Relaxed structures from a DFT study of one In atom on free-standing pristine monolayer 1T-TiS2

They can include metastable forms and reference structures, such as a clean host or a free molecule. Learned potentials proposed many of the starting structures, and made any amorphous part.

A slab (InS32Ti16), relaxed in r2SCAN+rVV10:
49
Lattice="13.645 0 0 -6.8225 11.8169 0 0 0 17" pbc="T T F"
S 7.68 8.345 6.046
S -4.239 11.332 6.046
S 5.953 11.334 6.045
S 0.857 2.457 6.087
S 4.285 2.465 6.089
S 7.678 2.459 6.11
S 11.069 2.466 6.09
S -0.854 5.412 6.082
S 2.565 5.412 6.083
S 5.979 5.396 6.089
S 9.38 5.396 6.089
S -2.557 8.369 6.083
S 0.855 8.375 6.082
S 4.269 8.368 6.087
S -0.836 11.335 6.089
S 2.547 11.337 6.089
Ti 7.669 10.337 7.348
Ti 2.587 1.501 7.468
Ti 5.979 1.486 7.526
Ti 9.365 1.487 7.527
Ti 12.761 1.506 7.46
Ti -2.558 4.439 7.506
Ti 0.851 4.445 7.484
Ti 4.256 4.431 7.509
Ti 7.671 4.423 7.526
Ti 5.962 7.345 7.469
Ti -0.854 7.387 7.479
Ti 2.553 7.384 7.483
Ti 9.383 7.351 7.466
Ti 0.843 10.332 7.507
Ti -2.532 10.36 7.465
Ti 4.221 10.36 7.46
S 0.847 0.482 8.869
S 4.249 0.489 8.905
S 7.669 0.491 8.928
S 11.091 0.489 8.9
S -0.855 3.443 8.899
S 2.551 3.445 8.901
S 5.959 3.452 8.929
S 9.38 3.452 8.928
S -2.566 6.41 8.9
S 0.847 6.403 8.898
S 4.261 6.41 8.901
S 7.67 6.414 8.905
S -4.278 9.363 8.871
S -0.863 9.357 8.9
S 2.561 9.359 8.899
S 5.977 9.364 8.869
In 7.668 10.343 10.955

A slab (InS32Ti16), relaxed in r2SCAN+rVV10:
49
Lattice="13.645 0 0 -6.8225 11.8169 0 0 0 17" pbc="T T F"
S 0.895 2.48 6.045
S 11.088 2.482 6.045
S 5.994 11.309 6.046
S 4.297 2.482 6.088
S 7.68 2.485 6.088
S -0.831 5.422 6.087
S 2.598 5.428 6.088
S 5.991 5.424 6.109
S 9.382 5.43 6.089
S -2.544 8.376 6.081
S 0.876 8.376 6.081
S 4.29 8.36 6.088
S 7.692 8.36 6.089
S -4.245 11.333 6.083
S -0.832 11.338 6.081
S 2.582 11.333 6.085
Ti -0.837 1.491 7.348
Ti 2.607 1.505 7.467
Ti 5.983 1.481 7.505
Ti 9.359 1.504 7.458
Ti 4.286 4.449 7.525
Ti -2.579 4.469 7.462
Ti 0.896 4.468 7.469
Ti 7.673 4.451 7.527
Ti -4.244 7.406 7.506
Ti -0.836 7.405 7.483
Ti 2.572 7.4 7.508
Ti 5.985 7.386 7.526
Ti -5.956 10.317 7.467
Ti 0.859 10.346 7.482
Ti 4.273 10.313 7.467
Ti -2.545 10.351 7.477
S 0.855 0.511 8.871
S 4.27 0.504 8.9
S 7.695 0.506 8.897
S 11.109 0.511 8.868
S -0.839 3.445 8.869
S 2.562 3.454 8.905
S 5.982 3.454 8.927
S 9.404 3.453 8.9
S -2.544 6.407 8.899
S 0.861 6.409 8.9
S 4.27 6.417 8.928
S 7.691 6.417 8.928
S -4.253 9.374 8.901
S -0.84 9.368 8.897
S 2.574 9.373 8.899
S 5.982 9.379 8.905
In -0.847 1.49 10.955

A slab (InS32Ti16), relaxed in r2SCAN+rVV10:
49
Lattice="13.645 0 0 -6.8225 11.8169 0 0 0 17" pbc="T T F"
S 0.812 2.484 6.074
S 4.243 2.483 6.073
S 7.655 2.485 6.086
S 11.043 2.487 6.086
S -0.89 5.431 6.085
S 2.527 5.436 6.078
S 5.944 5.431 6.085
S 9.351 5.422 6.087
S -2.592 8.378 6.073
S 0.822 8.388 6.078
S 4.23 8.387 6.078
S 7.646 8.378 6.073
S -4.294 11.342 6.073
S -0.876 11.349 6.072
S 2.526 11.349 6.085
S 5.93 11.348 6.074
Ti 2.52 1.526 7.438
Ti 7.612 10.349 7.439
Ti -2.577 10.35 7.441
Ti 5.971 1.524 7.469
Ti 9.34 1.491 7.519
Ti 12.708 1.525 7.463
Ti 0.816 4.466 7.483
Ti 4.228 4.463 7.486
Ti 7.633 4.455 7.519
Ti 11.052 4.46 7.52
Ti -0.882 7.405 7.482
Ti 2.522 7.407 7.488
Ti 5.926 7.399 7.486
Ti 9.342 7.362 7.469
Ti 0.819 10.356 7.482
Ti 4.214 10.353 7.483
S 0.808 0.518 8.888
S 4.231 0.518 8.891
S 7.632 0.514 8.905
S 11.051 0.515 8.902
S -0.89 3.466 8.902
S 2.519 3.461 8.89
S 5.926 3.467 8.905
S 9.34 3.47 8.917
S -2.599 6.427 8.905
S 0.813 6.423 8.9
S 4.224 6.424 8.901
S 7.635 6.428 8.905
S -4.302 9.37 8.892
S -0.898 9.381 8.891
S 2.519 9.378 8.9
S 5.937 9.383 8.89
In -4.31 11.351 10.928

A slab (InS32Ti16, net moment 1 μB), relaxed in r2SCAN+rVV10:
49
Lattice="13.645 0 0 -6.8225 11.8169 0 0 0 17" pbc="T T F"
S 7.595 8.035 6.622
S -4.013 11.561 6.62
S -2.575 8.38 6.835
S 9.359 5.264 6.875
S -0.88 5.388 6.919
S 2.531 5.432 6.935
S 0.864 8.408 6.919
S -0.732 11.42 6.875
S 7.737 2.427 7.026
S 4.284 2.5 6.988
S 5.947 5.379 6.988
S 0.786 2.411 7.131
S 11.141 2.367 7.135
S 4.274 8.453 7.132
S 2.668 11.324 7.135
Ti -5.44 10.034 7.404
S 6.247 11.164 7.672
Ti 9.366 7.178 8.185
Ti -0.929 7.43 8.246
Ti -2.386 10.456 8.184
Ti 0.818 4.53 8.344
Ti 2.455 7.365 8.345
Ti 6.04 1.516 8.423
Ti 2.639 1.647 8.439
Ti 4.255 4.437 8.369
Ti 7.677 4.351 8.423
Ti 11.062 4.442 8.394
Ti 5.862 7.231 8.44
Ti 0.83 10.355 8.393
Ti 9.432 1.448 8.559
Ti -0.853 1.7 8.716
Ti 4.071 10.228 8.716
S -4.405 9.437 9.395
S 4.256 0.45 9.727
S 7.708 6.429 9.728
S -2.601 6.482 9.707
S -0.944 9.351 9.707
S 5.967 3.448 9.83
S 2.571 3.55 9.805
S 4.181 6.337 9.806
S 0.784 6.441 9.76
S 7.628 0.477 9.869
S 9.371 3.495 9.87
S -0.868 3.665 9.928
S 2.362 9.259 9.928
S 11.065 0.504 10.026
In 7.149 10.643 10.223
S 0.957 1.087 10.38
S 5.507 8.967 10.38

A slab (InS32Ti16), relaxed in r2SCAN+rVV10:
49
Lattice="13.645 0 0 -6.8225 11.8169 0 0 0 17" pbc="T T F"
In -5.959 10.334 6.043
S 0.855 2.448 8.098
S 4.264 2.455 8.1
S 7.676 2.462 8.105
S 11.092 2.457 8.101
S -0.855 5.412 8.074
S 2.564 5.41 8.071
S 5.977 5.418 8.101
S 9.378 5.421 8.104
S -2.567 8.373 8.1
S 0.854 8.376 8.072
S 4.275 8.374 8.094
S 7.676 8.384 8.134
S -4.275 11.317 8.134
S -0.86 11.324 8.102
S 2.566 11.325 8.1
S 5.982 11.316 8.131
Ti -0.854 1.515 9.538
Ti 2.557 1.518 9.533
Ti 5.977 1.484 9.521
Ti 9.377 1.478 9.516
Ti 4.264 4.425 9.49
Ti 7.675 4.427 9.523
Ti 11.078 4.425 9.496
Ti 0.852 4.45 9.476
Ti -4.233 7.363 9.541
Ti -0.843 7.38 9.474
Ti 2.55 7.383 9.471
Ti 5.932 7.358 9.53
Ti -2.524 10.332 9.539
Ti 0.853 10.346 9.495
Ti 4.231 10.33 9.536
Ti 7.669 10.335 9.654
S 4.253 0.494 10.915
S 7.67 0.489 10.919
S 11.08 0.495 10.918
S -0.855 3.469 10.913
S 2.547 3.47 10.912
S 5.958 3.453 10.919
S 9.381 3.451 10.92
S -2.545 6.4 10.912
S 0.846 6.405 10.891
S 4.237 6.402 10.91
S 7.666 6.407 10.915
S -0.844 9.344 10.911
S 2.539 9.346 10.91
S 0.843 0.521 10.957
S -4.251 9.348 10.956
S 5.94 9.348 10.956

A slab (InS32Ti16), relaxed in r2SCAN+rVV10:
49
Lattice="13.645 0 0 -6.8225 11.8169 0 0 0 17" pbc="T T F"
S 0.894 2.456 6.073
S 4.305 2.461 6.087
S 7.694 2.461 6.086
S 11.107 2.46 6.074
S -0.823 5.41 6.079
S 2.592 5.407 6.085
S 6 5.396 6.087
S 9.403 5.407 6.085
S -2.527 8.362 6.078
S 0.88 8.363 6.079
S 4.298 8.352 6.074
S 7.704 8.353 6.073
S -4.225 11.322 6.073
S -0.825 11.325 6.085
S 2.58 11.322 6.074
S 6 11.317 6.073
Ti -0.828 1.494 7.439
Ti -5.919 10.318 7.442
Ti 4.265 10.327 7.439
Ti 2.618 1.503 7.469
Ti 5.991 1.462 7.519
Ti 9.357 1.503 7.464
Ti -2.528 4.436 7.484
Ti 0.878 4.442 7.486
Ti 4.288 4.426 7.52
Ti 7.703 4.438 7.519
Ti 5.987 7.338 7.469
Ti -4.232 7.374 7.482
Ti -0.834 7.387 7.488
Ti 2.574 7.37 7.486
Ti -2.529 10.336 7.482
Ti 0.87 10.324 7.484
S 0.882 0.494 8.891
S 4.283 0.488 8.905
S 7.701 0.491 8.902
S 11.105 0.491 8.889
S -0.833 3.437 8.89
S 2.577 3.441 8.905
S 5.989 3.446 8.917
S 9.405 3.439 8.902
S -2.537 6.399 8.9
S 0.875 6.398 8.902
S 4.285 6.403 8.905
S 7.697 6.401 8.905
S 5.993 9.343 8.891
S -4.25 9.357 8.892
S -0.831 9.352 8.9
S 2.586 9.358 8.89
In 5.988 11.324 10.927
